Relaxed structures: NbZn on amorphous SiO2

The learned potential PET-MAD made the oxide and the electrode by melting and quenching. DFT then relaxed the atoms toward forces of 0.1 eV/Å.

A periodic stack of oxide and electrode (Nb37O68Si34Zn36), relaxed in r2SCAN:
175
Lattice="10.5 0 0 0 10.5 0 0 0 26.2063" pbc="T T T"
O 1.859 4.24 0.032
Si 5.264 1.98 0.083
Si 2.026 8.324 0.211
O 6.314 8.573 0.199
O 8.837 9.635 0.176
Si 4.888 9.406 0.329
O 3.816 2.569 0.461
O 1.593 6.793 0.573
O 8.195 4.066 0.776
Si 7.731 8.823 1.01
Si 2.693 3.486 1.169
O 6.312 2.227 1.29
O 1.653 9.389 1.375
O 8.499 7.512 1.649
Si 7.622 2.976 1.888
O 4.602 9.68 1.9
O 1.597 2.617 1.979
O 3.404 4.504 2.222
O 8.73 1.845 2.259
O 7.259 9.687 2.291
Si 1.423 9.862 2.923
Si 5.787 9.789 2.964
O 10.341 10.31 2.988
Si 8.812 7.15 3.192
O 7.186 3.667 3.303
O 2.204 0.679 3.515
Si 9.426 1.067 3.517
Si 1.566 2.199 3.55
O 5.772 0.696 3.729
O 10.031 6.101 3.657
Si 3.401 4.555 3.849
O 2.01 8.595 3.772
O 7.457 6.614 3.915
O 5.593 8.55 3.968
O 0.051 2.094 4.13
O 2.383 3.364 4.349
O 3.024 6.076 4.304
O 9.422 8.278 4.263
O 4.852 4.179 4.428
O 8.284 0.674 4.634
Si 6.372 3.733 4.719
Si 2.565 7.532 4.869
Si 6.7 0.806 5.065
Si 10.17 7.026 5.064
Si 7.458 6.366 5.534
O 6.45 2.329 5.555
Si 5.421 8.594 5.573
O 7.001 4.837 5.734
O 1.148 7.212 5.7
O 3.812 8.2 5.726
O 6.076 10.069 5.99
O 8.998 6.537 6.12
O 6.399 7.431 6.229
Zn 2.312 10.164 8.25
Zn 2.118 2.567 8.45
Zn 0.246 0.889 8.498
Zn 4.33 1.021 8.527
Zn 1.762 7.703 8.589
Zn 3.889 6.394 8.812
Zn 8.866 9.682 8.81
Zn 8.368 1.727 8.895
Zn 6.131 2.69 9.162
Zn 8.424 4.741 9.191
Zn 1.511 5.162 9.157
Nb 6.522 7.839 9.266
Zn 10.415 3.325 9.44
Zn 6.013 5.146 9.501
Zn 3.919 3.896 9.587
Nb 9.752 7.122 9.677
Nb 4.059 8.894 9.922
Nb 6.465 0.084 9.997
Zn 2.232 0.975 10.531
Nb 0.731 9.296 10.542
Zn 4.546 1.711 11.023
Nb 9.897 1.167 11.106
Zn 8.386 9.072 11.142
Nb 1.96 6.926 11.242
Nb 7.938 3.001 11.348
Nb 7.678 6.282 11.348
Zn 10.175 4.952 11.524
Nb 4.395 6.287 11.543
Nb 2.137 3.648 11.587
Zn 5.978 8.471 11.827
Nb 5.667 4.016 12.156
Zn 9.918 7.451 12.397
Nb 3.692 9.879 12.507
Nb 6.728 0.527 12.666
Nb 1.44 1.125 13.125
Zn 9.631 9.878 13.213
Zn 4.067 2.146 13.358
Zn 1.325 8.832 13.379
Zn 7.795 8.173 13.503
Zn 9.099 1.637 13.554
Nb 0.358 3.461 13.829
Zn 0.953 6.184 13.811
Zn 3.317 7.395 13.838
Nb 3.158 4.708 13.921
Nb 5.906 6.076 13.934
Nb 8.657 5.475 14.113
Nb 6.987 3.048 14.258
Nb 5.408 8.917 14.47
Nb 7.665 0.065 15.241
Zn 5.072 0.975 15.185
Nb 9.883 8.008 15.345
Nb 2.307 2.255 15.565
Nb 2.86 9.656 15.577
Nb 0.331 0.312 15.665
Nb 4.766 3.655 15.788
Nb 8.965 2.471 16.112
Nb 10.432 5.032 16.123
Zn 1.89 6.989 16.088
Nb 7.314 7.835 16.082
Nb 4.556 6.839 16.346
Nb 7.115 5.081 16.623
Zn 2.574 4.725 16.991
Nb 6.479 2.351 17.225
Zn 0.936 8.881 17.436
Nb 5.441 9.81 17.386
Nb 3.622 1.232 17.5
Zn 8.809 9.674 17.484
Zn 0.701 2.768 17.579
Zn 9.082 6.763 17.787
Zn 8.904 4.094 18.287
Zn 4.964 4.939 18.255
Nb 3.567 8.148 18.264
Nb 6.242 7.468 18.638
O 3.17 1.004 19.603
Si 4.365 10.229 19.869
O 9.555 10.011 20.219
O 7.559 1.517 20.345
O 4.313 5.368 20.58
O 5.807 7.486 20.612
O 2.668 3.311 20.71
O 5.338 0.639 20.864
Si 2.528 1.72 20.917
Si 8.265 0.2 21.012
O 1.028 1.19 21.005
O 5.35 3.185 21.09
O 3.582 9.509 21.238
Si 6.248 1.882 21.277
Si 3.976 3.994 21.382
Si 0.019 0.045 21.471
Si 5.107 6.441 21.565
O 7.27 9.569 21.601
O 9.258 0.778 22.201
O 3.355 1.389 22.271
O 0.64 9.395 22.425
O 6.162 5.608 22.559
O 3.865 6.899 22.562
Si 3.787 10.332 22.643
O 6.885 1.944 22.775
O 3.621 4.33 22.927
Si 6.684 9.294 23.105
O 5.26 10.078 23.295
O 6.354 7.811 23.596
Si 3.525 5.769 23.708
O 2.677 10.081 23.815
Si 1.116 9.692 23.969
O 7.959 9.657 24.006
Si 6.25 6.275 24.075
Si 7.309 2.451 24.252
O 8.302 3.734 24.296
O 2.046 5.933 24.341
O 10.466 0.19 24.574
O 4.792 5.909 24.752
O 5.894 2.74 25
Si 8.903 10.486 25
O 7.456 5.936 25.114
O 1.14 8.519 25.066
O 8.142 1.392 25.155
Si 8.549 4.776 25.532
O 10.083 5.376 25.527
Si 1.203 5.606 25.715
O 5.094 0.398 25.926
O 3.613 8.538 26.04

A periodic stack of oxide and electrode (Nb37O68Si34Zn36), relaxed in r2SCAN:
175
Lattice="10.5 0 0 0 10.5 0 0 0 27.1589" pbc="T T T"
O 3.41 0.414 0.084
O 2.402 4.011 0.597
O 5.069 8.972 0.835
Si 6.464 8.186 0.998
O 9.809 7.965 1.137
Si 0.283 6.687 1.317
Si 4.04 10.116 1.319
O 7.607 9.255 1.365
O 9.96 5.309 1.603
O 1.385 1.787 1.84
O 9.785 0.05 1.925
O 2.785 9.305 1.948
Si 2.197 3.208 2.013
Si 9.065 9.104 2.044
O 4.803 0.722 2.221
O 6.321 7.037 2.163
O 1.263 7.164 2.531
Si 0.006 1.332 2.611
O 9.614 2.724 2.63
O 3.595 2.944 2.753
Si 10.171 4.255 2.83
O 3.789 6.995 2.885
Si 2.546 8.047 2.941
O 1.285 4.116 3
Si 4.431 1.727 3.434
Si 5.277 7.386 3.355
O 8.875 8.584 3.573
O 5.41 9.023 3.64
O 0.333 0.807 4.106
O 9.536 5.026 4.057
O 5.701 2.42 4.165
O 2.466 8.744 4.399
O 3.52 0.849 4.461
O 7.121 4.629 5.016
O 5.548 7.074 4.95
Si 8.662 8.474 5.189
Si 8.608 5.249 5.344
Si 5.67 8.72 5.254
Si 3.053 10.008 5.257
Si 6.51 3.14 5.391
O 8.678 6.88 5.621
Si 0.233 0.326 5.656
O 7.193 9.061 5.666
O 7.803 2.222 5.785
O 9.787 9.483 5.822
O 4.423 9.448 6.023
O 1.76 10.452 6.144
O 10.209 1.616 6.488
O 9.257 4.288 6.499
O 5.578 3.225 6.71
Si 8.976 2.663 6.884
Zn 3.77 3.753 7.343
Zn 2.645 6.135 8.544
Nb 6.333 2.618 8.746
Zn 4.932 7.375 8.916
Zn 3.663 1.721 9.041
Nb 1.549 3.562 9.031
Zn 7.106 6.022 9.018
Zn 2.605 8.652 9.11
Zn 9.062 2.68 9.257
Zn 0.429 7.265 9.293
Zn 1.551 0.38 9.435
Zn 9.546 5.133 9.455
Zn 5.023 9.96 9.612
Zn 7.106 8.534 9.679
Zn 9.616 9.38 9.738
Nb 4.294 4.425 9.877
Nb 7.448 0.697 10.472
Zn 10.214 1.084 10.812
Nb 7.101 3.936 10.819
Nb 1.536 5.484 11.105
Zn 6.001 6.511 11.227
Nb 8.856 7.053 11.204
Nb 2.352 2.491 11.288
Nb 5.251 1.759 11.393
Nb 3.531 7.436 11.36
Zn 3.256 10.361 11.455
Nb 10.082 3.672 11.685
Nb 1.049 8.697 11.68
Nb 5.774 9.137 12.223
Nb 4.276 4.537 12.415
Nb 8.736 9.692 12.374
Nb 8.402 1.962 12.927
Nb 7.723 5.514 13.055
Nb 0.774 1.029 13.288
Zn 10.362 5.905 13.277
Zn 6.136 3.135 13.559
Nb 1.671 3.797 13.615
Nb 3.117 8.921 13.73
Zn 5.117 6.925 13.778
Nb 3.631 1.487 13.882
Nb 2.417 6.383 13.863
Nb 6.267 0.461 14.124
Nb 10.456 8.544 14.064
Nb 7.454 8.233 14.557
Nb 9.61 3.501 14.842
Nb 4.053 4 15.129
Nb 9.332 0.473 15.227
Nb 6.732 5.282 15.263
Zn 9.267 6.34 15.526
Zn 1.718 10.191 15.472
Nb 7.307 2.462 15.916
Nb 4.589 9.428 15.938
Nb 1.819 2.21 16.049
Nb 1.17 4.924 16.261
Nb 1.392 7.66 16.278
Nb 4.077 6.449 16.419
Zn 4.627 1.686 16.631
Zn 9.305 8.592 16.735
Nb 7.073 10.187 16.792
Nb 6.766 7.358 17.009
Zn 9.721 2.425 17.322
Zn 8.393 4.684 17.365
Zn 0.283 0.113 17.491
Zn 5.793 4.167 17.491
Zn 3.248 3.913 17.745
Zn 2.772 0.165 17.821
Zn 9.995 6.476 18.001
Zn 3.729 8.308 18.376
Zn 6.884 1.845 18.455
Zn 2.163 6.209 18.482
Zn 5.207 10.288 18.654
Zn 1.209 8.666 18.815
Zn 4.875 6.054 18.9
O 10.303 3.204 19.752
O 2.151 2.294 20.68
O 5.699 5.786 20.815
O 4.609 1.028 20.857
Si 0.548 2.229 20.885
O 0.041 0.699 21.014
Si 9.821 4.26 20.964
O 8.2 4.371 20.958
O 10.28 8.44 21.013
O 10.396 5.763 21.296
Si 3.578 2.236 21.39
O 4.308 3.662 21.429
Si 7.214 5.525 21.513
O 8.064 6.892 21.589
Si 9.678 7.128 21.806
Si 10.423 9.846 21.886
O 0.021 3.25 22.074
Si 4.957 4.964 22.102
Si 4.578 0.359 22.379
O 3.868 9.414 22.51
O 6.434 4.878 22.827
O 1.236 9.685 22.823
O 9.034 9.844 22.752
O 3.507 1.542 22.875
O 3.863 5.654 23.024
O 5.969 0.453 23.186
O 9.833 7.501 23.406
Si 2.599 9.19 23.534
O 2.517 7.638 23.973
Si 8.907 8.745 23.975
O 7.467 8.05 24.225
O 10.187 1.692 24.303
Si 3.564 6.475 24.403
Si 6.101 0.577 24.819
O 4.972 7.153 24.847
O 2.921 10.053 24.845
O 7.587 1.137 25.189
O 9.348 9.686 25.243
Si 9.192 0.831 25.331
O 4.815 1.437 25.325
Si 6.246 8.042 25.3
O 5.863 9.606 25.442
O 2.921 5.458 25.491
O 2.112 1.907 25.574
Si 0.557 2.345 25.578
Si 3.323 0.853 25.719
O 0.663 3.961 25.8
Si 1.778 4.924 26.548
O 9.995 1.537 26.606
O 6.764 7.486 26.725
O 1.126 6.301 27.131

A periodic stack of oxide and electrode (Nb37O68Si34Zn36), relaxed in r2SCAN:
175
Lattice="10.5 0 0 0 10.5 0 0 0 27.4987" pbc="T T T"
Si 2.771 5.7 0.084
O 0.436 2.526 0.232
Si 0.118 7.115 0.438
O 1.255 5.971 0.615
Si 3.616 3.103 1.244
O 3.503 4.74 1.192
O 6.058 8.606 1.244
O 1.066 0.217 1.324
Si 0.897 1.818 1.63
O 9.932 7.667 1.775
O 2.326 2.478 2.012
O 4.939 2.535 1.958
O 6.742 0.531 2.192
Si 6.528 9.438 2.558
O 10.3 2.023 2.803
Si 6.067 1.848 2.88
O 7.943 8.814 3.127
Si 9.246 7.835 3.207
O 7.039 3.075 3.336
O 8.81 6.337 3.635
O 5.274 9.344 3.612
O 5.528 1.279 4.299
Si 10.183 2.557 4.337
O 10.324 4.189 4.295
O 10.423 8.247 4.273
O 4.4 5.541 4.557
O 3.391 3.022 4.749
Si 4.739 10.428 4.728
O 3.157 0.38 4.758
Si 9.338 5.367 4.798
Si 7.375 3.304 4.923
O 0.95 1.901 5.103
O 8.709 2.284 5.056
O 2.095 6.838 5.316
Si 2.552 1.77 5.409
Si 4.424 4.096 5.363
O 8.009 4.714 5.415
Si 0.639 7.558 5.578
O 5.897 3.466 5.661
Si 3.577 6.332 5.768
O 10.109 6.268 5.94
O 5.17 9.931 6.179
O 4.397 7.478 6.495
O 3.62 4.858 6.648
O 0.694 8.57 6.795
O 2.784 1.894 7.001
Si 5.086 8.759 7.36
Zn 9.624 5.859 8.027
Zn 9.76 9.532 8.007
Zn 2.695 3.68 8.182
Zn 1.898 0.837 8.424
Zn 7.017 0.983 8.38
Zn 9.568 1.444 8.453
Zn 7.272 8.561 8.468
Zn 1.503 8.214 8.601
Zn 0.231 3.632 8.869
Zn 7.045 6.094 9.198
Zn 3.539 9.504 9.183
Zn 7.414 3.256 9.27
Nb 4.816 2.147 9.635
Zn 1.331 5.739 9.724
Zn 3.891 4.95 10
Nb 9.657 7.742 10.061
Zn 5.84 10.051 10.135
Zn 8.381 10.269 10.153
Zn 1.97 2.538 10.451
Nb 9.171 5.073 10.512
Nb 0.689 10.255 10.583
Nb 4.816 7.576 10.867
Nb 9.531 2.274 11.005
Nb 2.117 7.899 11.194
Nb 6.221 4.625 11.336
Nb 7.462 7.776 11.297
Nb 3.593 0.408 11.501
Nb 6.458 1.816 11.768
Zn 3.897 3.067 12.069
Nb 0.656 4.828 12.444
Nb 3.619 5.806 12.618
Nb 9.069 0.012 12.72
Nb 10.265 7.593 12.681
Zn 6.102 9.763 12.813
Nb 1.148 1.987 12.978
Zn 8.294 5.68 13.049
Zn 3.881 8.687 13.218
Nb 8.682 2.995 13.323
Nb 1.454 9.956 13.355
Nb 5.942 6.909 13.478
Nb 5.822 3.855 13.95
Nb 4.241 1.107 14.128
Nb 8.146 8.399 14.328
Nb 1.982 7.085 14.426
Nb 2.794 3.951 14.459
Nb 6.972 1.004 14.784
Zn 0.227 3.516 15.026
Nb 10.077 6.061 15.13
Nb 9.648 0.945 15.363
Zn 2.957 9.427 15.452
Nb 4.324 6.001 15.635
Nb 0.239 8.923 15.63
Nb 5.598 8.925 15.578
Nb 7.221 5.695 15.701
Nb 1.9 1.476 15.79
Nb 8.202 3.207 16.076
Nb 5.024 3.134 16.275
Nb 1.944 5.16 16.83
Zn 8.03 9.787 16.782
Nb 4.319 0.549 17.072
Zn 8.696 7.511 17.069
Zn 0.184 2.878 17.461
Nb 3.593 7.798 17.491
Zn 6.909 1.309 17.638
Zn 9.47 5.086 17.626
Zn 1.796 9.996 17.709
Zn 0.771 7.373 17.755
Zn 6.123 6.967 17.88
Zn 2.733 2.777 17.999
Zn 6.852 4.384 18.113
Zn 4.302 5.118 18.339
Zn 5.919 9.38 18.391
Zn 5.121 2.585 18.89
O 7.8 1.65 20.397
O 10.152 2.921 20.575
O 10.347 0.248 20.844
Si 9.371 1.549 20.982
O 0.345 8.091 21.013
O 0.813 5.342 21.194
Si 0.057 3.99 21.719
O 6.287 0.149 21.894
Si 0.849 6.813 21.905
Si 0.116 9.482 21.858
Si 7.202 1.492 21.961
O 8.765 1.533 22.509
O 2.329 7.178 22.48
O 9.251 4.499 22.577
O 9.267 9.335 22.743
O 0.947 3.129 22.781
O 4.183 9.075 22.752
O 1.483 9.617 22.782
O 6.38 2.506 22.945
O 10.292 6.793 23.148
Si 5.53 9.886 23.132
Si 2.699 8.584 23.228
O 6.735 8.927 23.696
Si 9.615 5.489 23.824
Si 8.303 9.311 24.027
O 5.055 0.587 24.136
Si 5.646 2.097 24.357
Si 0.76 3.273 24.387
O 8.249 0.272 24.704
O 4.574 3.235 24.744
O 0.336 4.815 24.672
O 8.335 5.823 24.748
O 2.758 8.34 24.838
O 10.084 2.432 25.095
O 2.097 2.738 25.076
O 8.892 8.31 25.142
O 6.583 1.975 25.676
Si 3.367 3.381 25.81
Si 8.411 6.972 25.901
Si 7.608 0.8 26.09
O 2.966 4.908 26.172
O 5.01 8.743 26.168
O 0.517 0.327 26.279
Si 3.441 8.473 26.309
Si 10.209 1.71 26.525
O 7.049 7.29 26.692
O 7.07 10.021 26.882
O 9.511 6.485 26.962
O 8.716 1.445 27.056
Si 6.284 8.649 27.14
O 2.846 9.781 27.065
O 3.668 2.598 27.194
O 3.363 7.168 27.276
O 0.723 8.449 27.282
Si 1.277 9.952 27.399

A periodic stack of oxide and electrode (Nb37O68Si34Zn36), relaxed in r2SCAN:
175
Lattice="10.5 0 0 0 10.5 0 0 0 26.7295" pbc="T T T"
Si 7.875 4.108 0.234
O 6.604 5.109 0.172
Si 5.053 5.51 0.444
O 3.19 2.161 0.702
O 0.651 2.959 0.679
O 9.235 4.858 0.694
O 9.084 9.614 1.146
O 7.644 2.92 1.319
O 1.234 5.468 1.284
O 4.851 6.888 1.281
Si 3.877 8.175 1.312
Si 0.093 4.317 1.378
O 4.444 4.369 1.408
Si 4.037 2.888 1.862
O 2.426 7.761 1.9
O 5.37 2.008 2.103
O 10.266 7.471 2.104
Si 1.22 6.763 2.264
O 4.534 9.311 2.253
Si 9.608 8.886 2.488
Si 6.849 2.412 2.63
O 10.307 4.118 2.973
O 3.066 3.028 3.147
O 0.275 9.643 3.311
O 7.706 1.227 3.39
O 8.305 8.82 3.453
O 6.626 3.568 3.765
O 1.262 6.188 3.791
O 7.552 6.31 3.81
Si 4.761 9.508 3.823
O 0.933 1.533 3.872
O 5.204 0.51 4.237
Si 2.106 2.556 4.345
Si 0.409 4.889 4.282
Si 7.343 7.861 4.29
O 5.847 8.415 4.343
Si 0.433 0.154 4.553
O 3.352 9.391 4.61
Si 8.125 1.062 4.974
O 1.404 3.85 5.028
O 9.488 0.291 5.245
O 9.672 5.35 5.231
Si 8.158 5.877 5.29
O 2.981 1.661 5.358
Si 6.849 3.415 5.374
O 8.227 2.569 5.558
Si 2.977 0.059 5.708
Si 5.496 0.897 5.812
O 7.955 7.458 5.82
O 1.385 10.217 5.811
O 7.016 0.289 5.907
O 5.631 2.516 5.985
O 7.118 4.87 6.011
O 4.334 0.117 6.667
Zn 8.329 8.132 7.844
Zn 9.761 0.085 8.017
Zn 0.272 2.473 8.282
Zn 1.746 4.805 8.589
Zn 10.469 6.851 8.641
Zn 7.283 10.292 8.775
Zn 4.437 4.329 9.139
Zn 9.333 4.398 9.057
Zn 5.876 1.868 9.182
Zn 2.662 2.449 9.238
Zn 3.338 6.61 9.797
Nb 5.832 7.95 9.865
Zn 6.891 3.985 9.986
Nb 9.302 9.045 10.095
Nb 0.666 0.651 10.204
Nb 8.049 6.507 10.221
Nb 8.662 1.787 10.303
Zn 3.497 0.342 10.393
Nb 1.673 8.604 10.467
Zn 0.486 3.355 10.665
Zn 0.566 5.829 10.757
Zn 4.663 2.727 11.147
Zn 2.792 4.47 11.157
Nb 6.265 10.488 11.223
Nb 5.34 5.777 11.396
Nb 8.773 4.625 11.931
Nb 4.348 8.725 11.928
Zn 2.196 2.116 12.081
Nb 8.784 0.002 12.532
Nb 10.094 7.569 12.467
Nb 7.336 7.913 12.455
Nb 2.379 6.699 12.647
Nb 1.298 9.921 12.592
Nb 6.932 2.38 12.732
Zn 4.381 1.045 13.017
Nb 10.043 2.272 13.003
Nb 0.915 4.46 13.242
Zn 6.687 5.252 13.542
Nb 4.061 3.996 13.635
Nb 4.655 7.045 14.096
Nb 6.269 9.963 14.368
Zn 3.372 9.657 14.499
Zn 8.214 3.866 14.72
Zn 1.248 8.11 14.725
Nb 2.457 2.129 14.783
Nb 9.554 6.322 14.769
Zn 8.417 1.341 14.948
Nb 9.112 9.136 14.955
Zn 7.076 7.227 15.105
Nb 0.743 0.417 15.194
Nb 5.578 2.202 15.344
Nb 2.2 5.568 15.391
Nb 5.383 5.224 15.958
Nb 0.113 3.663 16.072
Nb 4.888 8.306 16.504
Nb 6.834 0.294 16.936
Nb 4.068 0.367 16.868
Zn 2.271 8.768 16.916
Zn 7.693 2.928 16.981
Nb 3.482 3.541 17.057
Nb 0.274 6.784 17.086
Nb 8.415 5.486 17.219
Nb 7.973 8.174 17.32
Zn 9.507 1.302 17.367
Zn 1.488 1.772 17.482
Zn 10.441 9.52 17.585
Zn 3.325 6.342 17.69
Zn 5.53 2.158 18.245
Nb 1.315 4.582 18.35
Zn 5.941 6.618 18.334
Zn 5.896 9.254 18.851
O 6.939 4.953 18.954
Zn 8.347 10.281 19.086
Zn 9.361 7.201 19.339
Si 3.625 3.401 19.658
Si 6.574 4.371 20.403
O 2.235 4.488 20.408
O 5.044 3.801 20.535
O 2.788 2.191 20.589
O 0.021 3.106 20.845
O 7.746 3.257 20.792
Si 1.641 3.173 21.199
O 9.139 0.966 21.291
Si 9.071 2.617 21.436
O 0.21 9.159 21.422
O 6.686 5.604 21.509
O 8.958 6.996 21.672
Si 9.976 10.437 22.211
Si 9.902 8.099 22.399
Si 7.662 6.364 22.514
O 1.691 3.11 22.811
O 8.961 2.872 23.035
O 9.053 9.368 23.07
O 0.457 0.7 23.244
O 7.075 7.651 23.299
O 0.247 7.316 23.519
O 8.203 5.347 23.631
O 2.518 5.362 23.635
Si 1.574 4.114 24.044
Si 8.974 4.034 24.151
O 3.665 7.613 24.193
O 5.439 9.568 24.349
O 0.024 4.435 24.399
Si 6.732 8.544 24.599
O 1.44 9.276 24.746
Si 0.765 0.242 24.778
Si 3.074 6.257 24.844
Si 0.747 7.829 24.984
Si 4.534 8.509 25.21
O 2.247 3.649 25.433
O 8.213 3.518 25.485
O 7.778 9.299 25.526
O 9.906 0.2 25.645
O 1.73 1.215 25.572
O 5.86 7.6 25.617
O 1.745 6.767 25.652
O 4.146 5.563 25.825
O 9.998 8.048 25.976
Si 9.176 9.415 26.278
Si 1.929 2.499 26.506
O 3.732 8.857 26.568

A periodic stack of oxide and electrode (Nb37O68Si34Zn36), relaxed in r2SCAN:
175
Lattice="10.5 0 0 0 10.5 0 0 0 27.0564" pbc="T T T"
Si 10.416 5.855 0.186
O 0.588 1.59 0.279
Si 10.114 2.9 0.503
O 3.863 7.857 0.696
O 6.622 9.464 0.654
O 0.108 9.533 0.834
O 0.081 4.394 0.885
Si 4.698 4.877 1.291
O 10.052 6.986 1.293
O 5.951 5.97 1.487
O 3.257 5.546 1.618
O 9.025 2.516 1.654
Si 0.235 8.325 1.924
Si 3.197 7.151 1.989
O 1.757 7.844 2.241
Si 6.607 9.746 2.228
O 5.174 0.029 2.402
O 5.285 3.966 2.547
O 8.039 10.443 2.575
O 7.961 4.633 2.745
Si 6.447 5.123 2.819
Si 8.739 3.263 3.071
O 6.489 8.46 3.225
O 4.085 7.311 3.324
O 10.015 8.896 3.277
Si 9.255 10.294 3.675
Si 4.504 0.314 3.836
O 10.412 0.976 3.784
O 10.15 3.562 3.812
O 3.295 1.369 3.942
O 7.854 2.394 4.123
O 6.236 6.017 4.141
Si 5.513 7.478 4.067
O 5.757 0.89 4.683
Si 0.153 2.325 4.747
O 3.992 9.513 4.68
O 8.468 10.47 5.109
O 1.614 2.743 5.272
Si 8.162 1.545 5.505
Si 2.812 1.666 5.502
O 5.415 7.841 5.679
O 9.605 2.144 6.007
O 2.193 0.405 6.223
Si 5.507 1.192 6.257
O 4.187 2.161 6.315
Si 4.276 9.021 6.26
O 7 1.744 6.636
O 5.169 10.256 6.946
Zn 6.327 6.866 7.221
Zn 0.665 7.562 7.401
Zn 8.725 7.412 7.615
Zn 1.861 10.161 7.898
Zn 3.095 7.875 8.105
Zn 9.891 5.346 8.282
Zn 2.17 5.475 8.252
Zn 4.658 5.472 8.529
Zn 9.79 9.434 8.511
Zn 0.343 1.418 8.978
Zn 7.286 9.023 9.372
Zn 0.896 3.795 9.518
Nb 7.358 6.048 9.519
Zn 5.144 7.706 9.511
Zn 6.069 3.615 9.811
Zn 6.698 1.146 9.879
Zn 3.412 3.744 9.882
Zn 1.001 7.174 9.907
Zn 8.662 3.122 10.013
Zn 2.735 1.411 10.127
Zn 9.011 0.433 10.441
Nb 1.149 9.76 10.46
Zn 4.64 10 10.644
Nb 9.584 5.493 11.032
Nb 9.193 8.238 11.14
Zn 3.275 7.864 11.171
Zn 1.954 5.403 11.392
Nb 4.817 5.383 11.508
Nb 0.403 2.145 11.64
Nb 5.012 1.975 11.786
Nb 6.624 7.378 11.835
Zn 7.04 10.113 12.066
Nb 7.389 4.553 12.275
Nb 2.509 0.202 12.549
Nb 2.776 3.203 12.675
Nb 1.024 7.781 12.704
Nb 8.415 2.028 12.768
Nb 9.921 10.146 13.032
Nb 0.142 4.417 13.326
Nb 4.585 8.9 13.474
Nb 3.455 6.186 13.682
Nb 8.934 6.698 13.659
Nb 5.324 3.514 13.886
Zn 6.218 0.893 14.095
Nb 0.682 1.548 14.513
Nb 7.355 8.811 14.606
Nb 6.18 6.368 14.778
Nb 3.639 1.344 14.915
Nb 2.064 9.193 14.909
Nb 7.923 3.641 15.003
Zn 0.942 6.407 15.158
Zn 8.575 0.883 15.251
Nb 2.362 4.061 15.325
Nb 9.892 8.823 15.463
Nb 5.086 9.629 16.108
Zn 10.275 4.165 16.187
Nb 3.502 7.055 16.17
Nb 4.954 4.498 16.347
Nb 8.799 6.463 16.423
Nb 6.336 1.977 16.628
Zn 10.309 0.376 17.149
Zn 1.288 2.359 17.19
Zn 7.651 10.058 17.208
Nb 2.559 10.328 17.207
Nb 6.519 7.463 17.406
Zn 1.178 7.791 17.386
Nb 3.923 2.302 17.488
Nb 7.426 4.687 17.489
Nb 2.149 5.064 17.654
Zn 9.293 8.461 18.142
Zn 4.059 8.31 18.444
Zn 5.401 0.165 18.521
Zn 4.69 5.795 18.59
O 8.09 4.131 19.639
O 0.05 5.362 20.046
O 0.007 2.633 20.102
Si 9.657 4.002 20.301
O 1.219 0.233 21.117
O 1.242 7.872 21.142
Si 7.462 4.411 21.225
Si 0.686 6.305 21.291
Si 0.303 1.595 21.359
O 7.37 6.01 21.421
O 8.33 8.444 21.437
O 9.314 0.866 21.561
O 6.147 3.658 21.764
O 8.932 3.923 21.8
O 1.826 5.262 21.815
Si 1.115 9.316 21.975
Si 8.795 9.89 22.112
Si 8.387 7 22.23
O 9.915 6.464 22.255
O 1.068 2.656 22.428
O 3.593 3.41 22.632
Si 2.058 3.96 22.794
O 10.183 9.36 22.781
O 7.415 10.199 22.867
Si 5.16 3.131 22.985
O 5.502 1.548 23.234
O 2.146 9.471 23.211
O 7.968 6.887 23.78
Si 6.769 0.759 23.881
O 7.952 1.827 24.227
O 5.5 3.91 24.345
O 1.83 4.7 24.257
O 1.223 7.448 24.471
Si 1.656 9.028 24.708
Si 1.96 6.111 25.091
O 3.515 6.516 25.347
O 6.467 10.454 25.254
Si 8.027 6.612 25.381
O 0.585 10.056 25.397
O 5.42 8.183 25.689
O 2.936 9.068 25.681
Si 8.256 2.05 25.8
Si 6.064 4.127 25.843
O 6.895 5.515 25.778
O 9.384 5.985 26.001
O 7.922 8.13 25.96
O 9.441 3.099 26.082
Si 3.929 7.881 26.145
Si 6.647 9.107 26.163
O 6.909 2.811 26.345
O 8.866 0.633 26.427
O 1.377 6.036 26.589
Si 10.431 0.181 26.766
O 4.806 4.238 26.873
